Relaxed crystal structures

HfIr (Pm-3m), relaxed in PBEsol:
{"group": "Pm-3m", "cell": {"a": 3.248}, "sites": [["Hf", "1a", 0, 0, 0], ["Ir", "1b", 0.5, 0.5, 0.5]]}
